Relaxed crystal structures

Ta3Zn2Al10 (C2/m), relaxed in r2SCAN:
{"group": "I2/m", "cell": {"a": 6.483, "b": 11.256, "c": 6.502, "beta": 89.4}, "sites": [["Ta", "2a", 0, 0, 0], ["Ta", "4g", 0, 0.3302, 0], ["Zn", "4i", 0.198, 0, 0.3946], ["Al", "4i", 0.3865, 0, 0.7908], ["Al", "8j", 0.2037, 0.3361, 0.3852], ["Al", "8j", 0.3921, 0.3335, 0.8003]]}

Ta2Zn3Al14Si (R-3m), relaxed in r2SCAN:
{"group": "R-3m", "cell": {"a": 5.594, "c": 34.605}, "sites": [["Si", "3a", 0, 0, 0], ["Zn", "9e", 0.5, 0, 0], ["Ta", "6c", 0, 0, 0.1967], ["Al", "6c", 0, 0, 0.3947], ["Al", "18h", 0.4966, 0.5034, 0.2022], ["Al", "18h", 0.4993, 0.5007, 0.3993]]}

Ta2Zn3Ga14Ge (R-3m), relaxed in r2SCAN:
{"group": "R-3m", "cell": {"a": 5.486, "c": 38.155}, "sites": [["Ge", "3a", 0, 0, 0], ["Zn", "9e", 0.5, 0, 0], ["Ta", "6c", 0, 0, 0.1924], ["Ga", "6c", 0, 0, 0.3893], ["Ga", "18h", 0.4954, 0.5046, 0.201], ["Ga", "18h", 0.4979, 0.5021, 0.4041]]}

Ta2Zn3Al14Si (P4/mmm), relaxed in r2SCAN:
{"group": "P4/mmm", "cell": {"a": 3.916, "c": 20.317}, "sites": [["Al", "2f", 0, 0.5, 0], ["Ta", "2g", 0, 0, 0.0987], ["Al", "2h", 0.5, 0.5, 0.1009], ["Al", "4i", 0, 0.5, 0.2019], ["Zn", "2g", 0, 0, 0.3068], ["Al", "2h", 0.5, 0.5, 0.3006], ["Al", "4i", 0, 0.5, 0.4025], ["Si", "1b", 0, 0, 0.5], ["Zn", "1d", 0.5, 0.5, 0.5]]}

Ta4Ag7Al29 (P4/mmm), relaxed in r2SCAN:
{"group": "P4/mmm", "cell": {"a": 5.619, "c": 20.497}, "sites": [["Al", "4j", 0.2498, 0.2498, 0], ["Ta", "2g", 0, 0, 0.096], ["Ta", "2h", 0.5, 0.5, 0.0958], ["Al", "4i", 0, 0.5, 0.0986], ["Al", "8r", 0.2498, 0.2498, 0.197], ["Ag", "2g", 0, 0, 0.3038], ["Ag", "2h", 0.5, 0.5, 0.3025], ["Al", "4i", 0, 0.5, 0.2963], ["Al", "8r", 0.2518, 0.2518, 0.3995], ["Ag", "1b", 0, 0, 0.5], ["Al", "1d", 0.5, 0.5, 0.5], ["Ag", "2e", 0, 0.5, 0.5]]}

Ta2Zn3Al14Si (C2/m), relaxed in r2SCAN:
{"group": "C2/m", "cell": {"a": 23.069, "b": 5.518, "c": 4.98, "beta": 98.15}, "sites": [["Si", "2a", 0, 0, 0], ["Zn", "2b", 0, 0.5, 0], ["Zn", "4h", 0, 0.2469, 0.5], ["Al", "4i", 0.0976, 0, 0.7192], ["Al", "4i", 0.0964, 0.5, 0.6995], ["Al", "8j", 0.0982, 0.2493, 0.2166], ["Ta", "4i", 0.1994, 0, 0.1068], ["Al", "4i", 0.1971, 0.5, 0.118], ["Al", "8j", 0.2007, 0.2466, 0.6159]]}

Ta2Zn3Al14Ge (R-3m), relaxed in r2SCAN:
{"group": "R-3m", "cell": {"a": 5.613, "c": 34.89}, "sites": [["Ge", "3a", 0, 0, 0], ["Zn", "9e", 0.5, 0, 0], ["Ta", "6c", 0, 0, 0.1346], ["Al", "6c", 0, 0, 0.2706], ["Al", "18h", 0.4991, 0.5009, 0.133], ["Al", "18h", 0.4976, 0.5024, 0.2663]]}

Ta2Zn3Al14Ge (R-3m), relaxed in r2SCAN:
{"group": "R-3m", "cell": {"a": 5.62, "c": 69.44}, "sites": [["Ta", "6c", 0, 0, 0.3169], ["Al", "18h", 0.4986, 0.5014, 0.3167], ["Ta", "6c", 0, 0, 0.0488], ["Al", "18h", 0.5001, 0.4999, 0.0501], ["Al", "6c", 0, 0, 0.2484], ["Al", "18h", 0.4979, 0.5021, 0.2505], ["Ge", "6c", 0, 0, 0.1156], ["Zn", "18h", 0.4981, 0.5019, 0.1166], ["Al", "6c", 0, 0, 0.184], ["Al", "18h", 0.5, 0.5, 0.1835]]}

Ta2Zn3Al14Ge (R-3m), relaxed in PBEsol:
{"group": "R-3m", "cell": {"a": 5.632, "c": 69.359}, "sites": [["Ta", "6c", 0, 0, 0.3498], ["Al", "18h", 0.4988, 0.5012, 0.3499], ["Ta", "6c", 0, 0, 0.0489], ["Al", "18h", 0.499, 0.501, 0.05], ["Al", "6c", 0, 0, 0.4184], ["Al", "18h", 0.4978, 0.5022, 0.4161], ["Ge", "6c", 0, 0, 0.1155], ["Zn", "18h", 0.5008, 0.4992, 0.1164], ["Al", "6c", 0, 0, 0.184], ["Al", "18h", 0.4993, 0.5007, 0.1838]]}

Ta2Zn3Al14Ge (P4/nmm), relaxed in r2SCAN:
{"group": "P4/nmm", "origin": 1, "cell": {"a": 3.895, "c": 41.469}, "sites": [["Al", "2a", 0, 0, 0], ["Ta", "2c", 0, 0.5, 0.051], ["Al", "2c", 0, 0.5, 0.9491], ["Al", "4f", 0, 0, 0.1018], ["Ta", "2c", 0, 0.5, 0.8468], ["Al", "2c", 0, 0.5, 0.1528], ["Al", "4f", 0, 0, 0.2031], ["Zn", "2c", 0, 0.5, 0.7448], ["Al", "2c", 0, 0.5, 0.2517], ["Al", "4f", 0, 0, 0.3019], ["Ge", "2c", 0, 0.5, 0.6461], ["Zn", "2c", 0, 0.5, 0.3512], ["Al", "4f", 0, 0, 0.4027], ["Zn", "2c", 0, 0.5, 0.5486], ["Al", "2c", 0, 0.5, 0.4512], ["Al", "2b", 0, 0, 0.5]]}

Ta2Zn3Al14Ge (I4/mmm), relaxed in r2SCAN:
{"group": "I4/mmm", "cell": {"a": 3.895, "c": 124.338}, "sites": [["Zn", "2a", 0, 0, 0], ["Ge", "2b", 0, 0, 0.5], ["Al", "8g", 0, 0.5, 0.0168], ["Al", "4e", 0, 0, 0.0331], ["Zn", "4e", 0, 0, 0.4671], ["Al", "8g", 0, 0.5, 0.0493], ["Zn", "4e", 0, 0, 0.0655], ["Al", "4e", 0, 0, 0.4345], ["Al", "8g", 0, 0.5, 0.0817], ["Ge", "4e", 0, 0, 0.098], ["Zn", "4e", 0, 0, 0.4011], ["Al", "8g", 0, 0.5, 0.1153], ["Zn", "4e", 0, 0, 0.1309], ["Al", "4e", 0, 0, 0.3679], ["Al", "8g", 0, 0.5, 0.1483], ["Ta", "4e", 0, 0, 0.1649], ["Al", "4e", 0, 0, 0.3349], ["Al", "8g", 0, 0.5, 0.1821], ["Al", "4e", 0, 0, 0.1991], ["Ta", "4e", 0, 0, 0.301], ["Al", "8g", 0, 0.5, 0.216], ["Ta", "4e", 0, 0, 0.233], ["Al", "4e", 0, 0, 0.267], ["Al", "4d", 0, 0.5, 0.25]]}

Ta2Zn3Al14Ge (P21/m), relaxed in r2SCAN:
{"group": "P2_1/m", "cell": {"a": 22.887, "b": 5.517, "c": 5.007, "beta": 92.93}, "sites": [["Ta", "2e", 0.0519, 0.25, 0.8668], ["Al", "2e", 0.0488, 0.75, 0.8707], ["Al", "4f", 0.0501, 0.0003, 0.3675], ["Ta", "2e", 0.1486, 0.75, 0.6088], ["Al", "2e", 0.1534, 0.25, 0.5856], ["Al", "4f", 0.1505, -0.0036, 0.1], ["Al", "2e", 0.2543, 0.25, 0.2676], ["Al", "2e", 0.2502, 0.75, 0.3005], ["Al", "4f", 0.251, 0.0002, 0.7865], ["Ge", "2e", 0.3509, 0.75, 0.9467], ["Zn", "2e", 0.3516, 0.25, 0.9541], ["Zn", "4f", 0.3498, 0.0035, 0.451], ["Al", "2e", 0.4473, 0.25, 0.6525], ["Al", "2e", 0.4489, 0.75, 0.648], ["Al", "4f", 0.4508, 0.0007, 0.1554]]}
